Relaxed surfaces of AgAu2Zn2 (C2/m)

Miller indices refer to the conventional cell with roughly a = 8.4 Å, b = 4.2 Å, c = 5.9 Å, beta = 127.0°. A slab's termination, or an adsorbate's site, needn't be the most stable one. Unless it was free, the lattice is the bulk crystal's, which may come from another functional.

A (11-2) slab with OH added as an adsorbate (8 Ag, 16 Au, 1 H, 1 O and 16 Zn atoms), relaxed in r2SCAN with the first 20 atoms held:
42
Lattice="-2.5056 7.3319 0 -9.478 0 0 0 0 21.6165" pbc="T T F"
Zn -7.253 1.633 6.042
Zn -2.514 1.633 6.042
Au -9.631 2.827 6.019
Au -4.892 2.827 6.019
Zn -9.592 5.719 6.019
Zn -4.853 5.719 6.019
Ag -11.933 7.314 6.026
Ag -7.194 7.314 6.026
Au -7.186 4.485 6.208
Au -2.447 4.485 6.208
Au -9.111 7.304 8.256
Au -4.372 7.304 8.256
Zn -6.546 2.913 8.352
Zn -1.807 2.913 8.352
Ag -9.002 4.459 8.405
Ag -4.263 4.459 8.405
Zn -11.459 6.005 8.459
Zn -6.72 6.005 8.459
Au -8.894 1.613 8.555
Au -4.155 1.613 8.555
Au -6.231 4.464 10.495
Ag -6.096 1.587 10.638
Au -10.966 4.486 10.576
Zn -3.654 0.079 10.724
Ag -1.35 1.557 10.659
Zn -8.544 3.156 10.772
Zn -3.805 3.176 10.798
Au -8.503 6.093 10.824
Zn -10.935 7.291 10.783
Au -3.824 6.053 10.958
Au -7.849 1.518 12.866
Au -3.136 1.634 12.994
Au -5.446 3.294 13.043
Au -10.169 3.129 13.066
Zn -3.044 4.355 13.121
Ag -5.907 6.107 13.064
Zn -0.832 0.413 13.162
Zn -5.454 0.517 13.198
Zn -7.837 4.264 13.233
Ag -9.904 5.996 13.243
O -2.796 6.076 14.133
H -2.878 6.059 15.094

A (11-2) slab with O2H added as an adsorbate (8 Ag, 16 Au, 1 H, 2 O and 16 Zn atoms), relaxed in r2SCAN with the first 20 atoms held:
43
Lattice="-2.5056 7.3319 0 -9.478 0 0 0 0 21.6165" pbc="T T F"
Zn -7.253 1.633 6.042
Zn -2.514 1.633 6.042
Au -9.631 2.827 6.019
Au -4.892 2.827 6.019
Zn -9.592 5.719 6.019
Zn -4.853 5.719 6.019
Ag -11.933 7.314 6.026
Ag -7.194 7.314 6.026
Au -7.186 4.485 6.208
Au -2.447 4.485 6.208
Au -9.111 7.304 8.256
Au -4.372 7.304 8.256
Zn -6.546 2.913 8.352
Zn -1.807 2.913 8.352
Ag -9.002 4.459 8.405
Ag -4.263 4.459 8.405
Zn -11.459 6.005 8.459
Zn -6.72 6.005 8.459
Au -8.894 1.613 8.555
Au -4.155 1.613 8.555
Au -6.243 4.46 10.487
Ag -6.119 1.592 10.632
Ag -1.362 1.559 10.637
Au -10.963 4.498 10.572
Zn -3.663 0.084 10.722
Zn -8.555 3.158 10.775
Zn -3.804 3.184 10.793
Au -8.504 6.102 10.833
Zn -10.944 7.271 10.797
Au -3.848 6.041 10.98
Au -7.884 1.498 12.87
Au -3.131 1.648 12.965
Au -5.449 3.289 13.023
Zn -0.83 0.39 13.089
Au -10.198 3.145 13.051
Zn -3.053 4.387 13.141
Ag -5.969 6.102 13.062
Zn -5.453 0.572 13.188
Zn -7.835 4.195 13.282
Ag -9.795 5.992 13.293
O -3.141 6.073 14.241
O -11.435 6.072 15.143
H -11.559 6.91 15.615

A (11-2) slab with O2H added as an adsorbate (8 Ag, 16 Au, 1 H, 2 O and 16 Zn atoms), relaxed in r2SCAN with the first 20 atoms held:
43
Lattice="-2.5056 7.3319 0 -9.478 0 0 0 0 21.6165" pbc="T T F"
Zn -7.253 1.633 6.042
Zn -2.514 1.633 6.042
Au -9.631 2.827 6.019
Au -4.892 2.827 6.019
Zn -9.592 5.719 6.019
Zn -4.853 5.719 6.019
Ag -11.933 7.314 6.026
Ag -7.194 7.314 6.026
Au -7.186 4.485 6.208
Au -2.447 4.485 6.208
Au -9.111 7.304 8.256
Au -4.372 7.304 8.256
Zn -6.546 2.913 8.352
Zn -1.807 2.913 8.352
Ag -9.002 4.459 8.405
Ag -4.263 4.459 8.405
Zn -11.459 6.005 8.459
Zn -6.72 6.005 8.459
Au -8.894 1.613 8.555
Au -4.155 1.613 8.555
Au -10.965 4.463 10.493
Ag -1.364 1.586 10.638
Au -6.231 4.488 10.574
Zn -8.393 0.076 10.727
Ag -6.099 1.561 10.65
Zn -8.55 3.175 10.795
Zn -3.807 3.158 10.774
Au -3.757 6.092 10.812
Zn -6.2 7.296 10.78
Au -8.561 6.055 10.984
Au -3.129 1.516 12.867
Au -7.901 1.632 12.983
Au -10.211 3.286 13.039
Au -5.452 3.129 13.065
Zn -7.809 4.339 13.135
Ag -10.676 6.1 13.067
Zn -5.597 0.43 13.159
Zn -0.737 0.508 13.192
Ag -5.192 5.988 13.204
Zn -3.12 4.257 13.251
O -7.549 6.083 14.119
O -7.976 6.025 15.527
H -7.128 6.157 15.971

A (11-2) slab with O2H added as an adsorbate (8 Ag, 16 Au, 1 H, 2 O and 16 Zn atoms), relaxed in r2SCAN with the first 20 atoms held:
43
Lattice="-2.5056 7.3319 0 -9.478 0 0 0 0 21.6165" pbc="T T F"
Zn -7.253 1.633 6.042
Zn -2.514 1.633 6.042
Au -9.631 2.827 6.019
Au -4.892 2.827 6.019
Zn -9.592 5.719 6.019
Zn -4.853 5.719 6.019
Ag -11.933 7.314 6.026
Ag -7.194 7.314 6.026
Au -7.186 4.485 6.208
Au -2.447 4.485 6.208
Au -9.111 7.304 8.256
Au -4.372 7.304 8.256
Zn -6.546 2.913 8.352
Zn -1.807 2.913 8.352
Ag -9.002 4.459 8.405
Ag -4.263 4.459 8.405
Zn -11.459 6.005 8.459
Zn -6.72 6.005 8.459
Au -8.894 1.613 8.555
Au -4.155 1.613 8.555
Au -10.997 4.468 10.471
Au -6.266 4.493 10.532
Ag -6.165 1.542 10.606
Ag -1.378 1.584 10.633
Zn -8.435 0.033 10.704
Zn -3.828 3.144 10.753
Zn -8.594 3.202 10.809
Zn -6.236 7.288 10.799
Au -3.812 6.078 10.891
Au -8.58 6.037 11.118
Au -3.166 1.531 12.861
Au -7.98 1.621 12.93
Au -5.501 3.125 12.956
Zn -5.628 0.476 13.088
Au -10.305 3.27 13.05
Ag -10.718 6.088 13.076
Zn -0.796 0.467 13.156
Zn -7.909 4.295 13.181
Zn -3.191 4.298 13.201
Ag -5.29 6.008 13.263
O -7.145 5.476 14.555
O -7.924 6.711 14.836
H -8.745 6.36 15.221

A (11-2) slab (8 Ag, 16 Au and 16 Zn atoms), relaxed in r2SCAN with the first 20 atoms held:
40
Lattice="-2.5056 7.3319 0 -9.478 0 0 0 0 21.6165" pbc="T T F"
Zn -7.253 1.633 6.042
Zn -2.514 1.633 6.042
Au -9.631 2.827 6.019
Au -4.892 2.827 6.019
Zn -9.592 5.719 6.019
Zn -4.853 5.719 6.019
Ag -11.933 7.314 6.026
Ag -7.194 7.314 6.026
Au -7.186 4.485 6.208
Au -2.447 4.485 6.208
Au -9.111 7.304 8.256
Au -4.372 7.304 8.256
Zn -6.546 2.913 8.352
Zn -1.807 2.913 8.352
Ag -9.002 4.459 8.405
Ag -4.263 4.459 8.405
Zn -11.459 6.005 8.459
Zn -6.72 6.005 8.459
Au -8.894 1.613 8.555
Au -4.155 1.613 8.555
Au -6.269 4.459 10.483
Au -1.528 4.461 10.484
Ag -6.144 1.567 10.649
Zn -8.445 0.019 10.723
Zn -3.707 0.025 10.722
Ag -1.402 1.568 10.652
Zn -8.593 3.146 10.789
Zn -3.853 3.144 10.791
Au -8.571 6.059 10.991
Au -3.837 6.058 10.977
Au -7.944 1.58 12.919
Au -3.2 1.582 12.923
Au -10.272 3.231 13.044
Au -5.531 3.23 13.044
Zn -5.55 0.398 13.098
Zn -0.812 0.386 13.097
Zn -7.91 4.384 13.12
Zn -3.174 4.394 13.118
Ag -10.535 6.067 13.136
Ag -5.795 6.067 13.13

A (11-2) slab (4 Ag, 8 Au and 8 Zn atoms), relaxed in RPBE with the first 10 atoms held:
20
Lattice="4.8372 0 0 2.3147 7.4906 0 0 0 21.8016" pbc="T T F"
Au 5.268 7.484 9.57
Zn 3.021 2.998 9.662
Ag 5.361 4.575 9.716
Zn 2.864 6.152 9.77
Au 0.617 1.666 9.862
Au 3.477 4.568 11.939
Zn 1.23 0.082 12.032
Ag 3.57 1.659 12.086
Zn 1.074 3.236 12.139
Au 5.978 6.24 12.232
Ag 0.007 0.01 7.243
Zn 2.251 1.69 7.249
Zn 4.717 5.865 7.244
Au 4.668 2.914 7.26
Au 2.334 4.611 7.427
Au 1.76 1.622 14.375
Au 4.263 3.32 14.542
Zn 4.214 0.369 14.557
Zn 1.843 4.543 14.553
Ag 4.088 6.224 14.558

A (11-2) slab (4 Ag, 8 Au and 8 Zn atoms), relaxed in RPBE with the first 10 atoms held:
20
Lattice="4.8372 0 0 2.3147 7.4906 0 0 0 21.8016" pbc="T T F"
Ag 0.007 0.01 5.993
Zn 2.251 1.69 5.999
Au 4.668 2.914 6.01
Zn 4.717 5.865 5.994
Au 2.334 4.611 6.177
Au 5.268 7.484 8.32
Zn 3.021 2.998 8.412
Ag 5.361 4.575 8.466
Zn 2.864 6.152 8.52
Au 0.617 1.666 8.612
Au 3.384 4.579 10.623
Ag 3.478 1.629 10.782
Zn 1.136 0.039 10.858
Zn 5.835 3.236 10.915
Au 5.876 6.209 11.096
Au 1.677 1.624 13.126
Zn 4.111 0.412 13.308
Au 4.15 3.318 13.256
Zn 1.731 4.503 13.337
Ag 3.926 6.216 13.363

A (11-2) slab with N added as an adsorbate (8 Ag, 16 Au, 1 N and 16 Zn atoms), relaxed in RPBE with the first 20 atoms held:
41
Lattice="-2.5225 7.4906 0 -9.6744 0 0 0 0 21.8016" pbc="T T F"
Ag -9.668 0.01 5.993
Ag -4.83 0.01 5.993
Zn -7.423 1.69 5.999
Zn -2.586 1.69 5.999
Au -9.843 2.914 6.01
Au -5.006 2.914 6.01
Zn -9.795 5.865 5.994
Zn -4.957 5.865 5.994
Au -7.34 4.611 6.177
Au -2.503 4.611 6.177
Au -9.244 7.484 8.32
Au -4.406 7.484 8.32
Zn -6.654 2.998 8.412
Zn -1.816 2.998 8.412
Ag -9.15 4.575 8.466
Ag -4.313 4.575 8.466
Zn -11.647 6.152 8.52
Zn -6.81 6.152 8.52
Au -9.057 1.666 8.612
Au -4.22 1.666 8.612
Au -11.074 4.554 10.626
Au -6.279 4.593 10.652
Zn -8.503 0.091 10.785
Ag -1.38 1.599 10.795
Ag -6.123 1.654 10.805
Zn -3.675 0.027 10.9
Zn -8.657 3.212 10.898
Zn -3.815 3.312 10.905
Au -8.633 6.215 10.986
Au -3.736 6.195 10.976
Au -8.011 1.577 13.07
Au -3.344 1.705 13.088
Zn -5.629 0.295 13.326
Au -10.394 3.253 13.25
Au -5.716 3.346 13.33
Zn -8.079 4.622 13.33
Ag -10.557 6.159 13.262
N -3.488 6.216 13.296
Zn -0.828 0.624 13.53
Ag -5.857 6.252 13.475
Zn -3.182 4.333 13.601

A (11-2) slab with C added as an adsorbate (8 Ag, 16 Au, 1 C and 16 Zn atoms), relaxed in r2SCAN with the first 20 atoms held:
41
Lattice="-2.5056 7.3319 0 -9.478 0 0 0 0 21.6165" pbc="T T F"
Zn -7.253 1.633 6.042
Zn -2.514 1.633 6.042
Au -9.631 2.827 6.019
Au -4.892 2.827 6.019
Zn -9.592 5.719 6.019
Zn -4.853 5.719 6.019
Ag -11.933 7.314 6.026
Ag -7.194 7.314 6.026
Au -7.186 4.485 6.208
Au -2.447 4.485 6.208
Au -9.111 7.304 8.256
Au -4.372 7.304 8.256
Zn -6.546 2.913 8.352
Zn -1.807 2.913 8.352
Ag -9.002 4.459 8.405
Ag -4.263 4.459 8.405
Zn -11.459 6.005 8.459
Zn -6.72 6.005 8.459
Au -8.894 1.613 8.555
Au -4.155 1.613 8.555
Au -10.936 4.427 10.481
Au -6.212 4.479 10.516
Zn -8.354 0.101 10.664
Ag -6.034 1.592 10.699
Ag -1.413 1.554 10.67
Zn -8.545 3.127 10.786
Zn -3.806 3.203 10.789
Zn -6.164 7.327 10.766
Au -8.556 6.043 10.855
Au -3.713 6.075 10.893
Au -7.877 1.552 12.902
Au -3.346 1.631 12.918
Au -10.211 3.207 13.042
Zn -5.555 0.202 13.103
Au -5.64 3.303 13.129
Zn -7.942 4.562 13.103
Ag -10.493 6.041 13.057
C -3.386 6.095 13.056
Ag -5.706 6.133 13.277
Zn -0.869 0.673 13.41
Zn -3.165 4.182 13.416

A (11-2) slab with C added as an adsorbate (8 Ag, 16 Au, 1 C and 16 Zn atoms), relaxed in r2SCAN with the first 20 atoms held:
41
Lattice="-2.5056 7.3319 0 -9.478 0 0 0 0 21.6165" pbc="T T F"
Zn -7.253 1.633 6.042
Zn -2.514 1.633 6.042
Au -9.631 2.827 6.019
Au -4.892 2.827 6.019
Zn -9.592 5.719 6.019
Zn -4.853 5.719 6.019
Ag -11.933 7.314 6.026
Ag -7.194 7.314 6.026
Au -7.186 4.485 6.208
Au -2.447 4.485 6.208
Au -9.111 7.304 8.256
Au -4.372 7.304 8.256
Zn -6.546 2.913 8.352
Zn -1.807 2.913 8.352
Ag -9.002 4.459 8.405
Ag -4.263 4.459 8.405
Zn -11.459 6.005 8.459
Zn -6.72 6.005 8.459
Au -8.894 1.613 8.555
Au -4.155 1.613 8.555
Au -6.245 4.436 10.508
Au -10.958 4.496 10.474
Ag -1.498 1.577 10.617
Zn -8.383 0.024 10.688
Ag -6.042 1.584 10.695
Zn -6.217 7.316 10.736
Zn -8.582 3.084 10.761
Au -3.814 6.119 10.831
Au -8.54 6.028 10.934
Zn -3.836 3.345 10.988
Au -7.965 1.463 12.905
C -2.821 3.345 12.855
Au -10.275 3.007 13.006
Zn -0.819 0.248 13.149
Au -3.33 1.34 13.056
Zn -8.006 4.247 13.126
Ag -10.432 5.934 13.106
Zn -5.668 0.286 13.168
Au -5.667 3.162 13.19
Ag -6.026 5.964 13.156
Zn -3.595 5.066 13.363

A (11-2) slab with CO added as an adsorbate (8 Ag, 16 Au, 1 C, 1 O and 16 Zn atoms), relaxed in r2SCAN with the first 20 atoms held:
42
Lattice="-2.5056 7.3319 0 -9.478 0 0 0 0 21.6165" pbc="T T F"
Zn -7.253 1.633 6.042
Zn -2.514 1.633 6.042
Au -9.631 2.827 6.019
Au -4.892 2.827 6.019
Zn -9.592 5.719 6.019
Zn -4.853 5.719 6.019
Ag -11.933 7.314 6.026
Ag -7.194 7.314 6.026
Au -7.186 4.485 6.208
Au -2.447 4.485 6.208
Au -9.111 7.304 8.256
Au -4.372 7.304 8.256
Zn -6.546 2.913 8.352
Zn -1.807 2.913 8.352
Ag -9.002 4.459 8.405
Ag -4.263 4.459 8.405
Zn -11.459 6.005 8.459
Zn -6.72 6.005 8.459
Au -8.894 1.613 8.555
Au -4.155 1.613 8.555
Au -6.282 4.455 10.471
Au -1.525 4.46 10.471
Zn -3.732 0.017 10.732
Ag -6.155 1.533 10.673
Ag -1.403 1.573 10.655
Zn -10.936 7.321 10.697
Zn -3.863 3.147 10.78
Zn -8.609 3.167 10.762
Au -3.838 6.054 10.917
Au -8.572 6.034 11.141
Au -8.075 1.574 12.864
Au -3.228 1.564 12.903
Au -5.593 3.177 13.042
Zn -0.914 0.347 13.106
Zn -5.584 0.441 13.116
Au -10.359 3.258 13.054
Zn -7.937 4.299 13.132
Ag -5.759 6.01 13.088
Ag -10.724 6.057 13.114
Zn -3.287 4.37 13.167
C -8.502 7.129 15.002
O -8.633 6.939 16.114

A (11-2) slab with CO added as an adsorbate (8 Ag, 16 Au, 1 C, 1 O and 16 Zn atoms), relaxed in r2SCAN with the first 20 atoms held:
42
Lattice="-2.5056 7.3319 0 -9.478 0 0 0 0 21.6165" pbc="T T F"
Zn -7.253 1.633 6.042
Zn -2.514 1.633 6.042
Au -9.631 2.827 6.019
Au -4.892 2.827 6.019
Zn -9.592 5.719 6.019
Zn -4.853 5.719 6.019
Ag -11.933 7.314 6.026
Ag -7.194 7.314 6.026
Au -7.186 4.485 6.208
Au -2.447 4.485 6.208
Au -9.111 7.304 8.256
Au -4.372 7.304 8.256
Zn -6.546 2.913 8.352
Zn -1.807 2.913 8.352
Ag -9.002 4.459 8.405
Ag -4.263 4.459 8.405
Zn -11.459 6.005 8.459
Zn -6.72 6.005 8.459
Au -8.894 1.613 8.555
Au -4.155 1.613 8.555
Au -6.27 4.48 10.514
Au -1.55 4.459 10.478
Ag -6.154 1.566 10.617
Ag -1.438 1.553 10.624
Zn -8.481 0.025 10.731
Zn -8.604 3.126 10.772
Zn -3.865 3.141 10.759
Zn -6.233 7.293 10.8
Au -8.616 6.059 10.94
Au -3.852 6.051 11.093
Au -7.887 1.584 12.924
Au -3.186 1.596 12.907
Au -10.216 3.224 13.041
Au -5.51 3.207 13.007
Zn -7.88 4.413 13.02
Zn -5.54 0.371 13.052
Zn -0.752 0.468 13.068
Zn -3.102 4.323 13.08
Ag -10.516 6.065 13.138
Ag -5.734 6.086 13.314
C -5.439 5.926 15.479
O -5.697 5.803 16.574
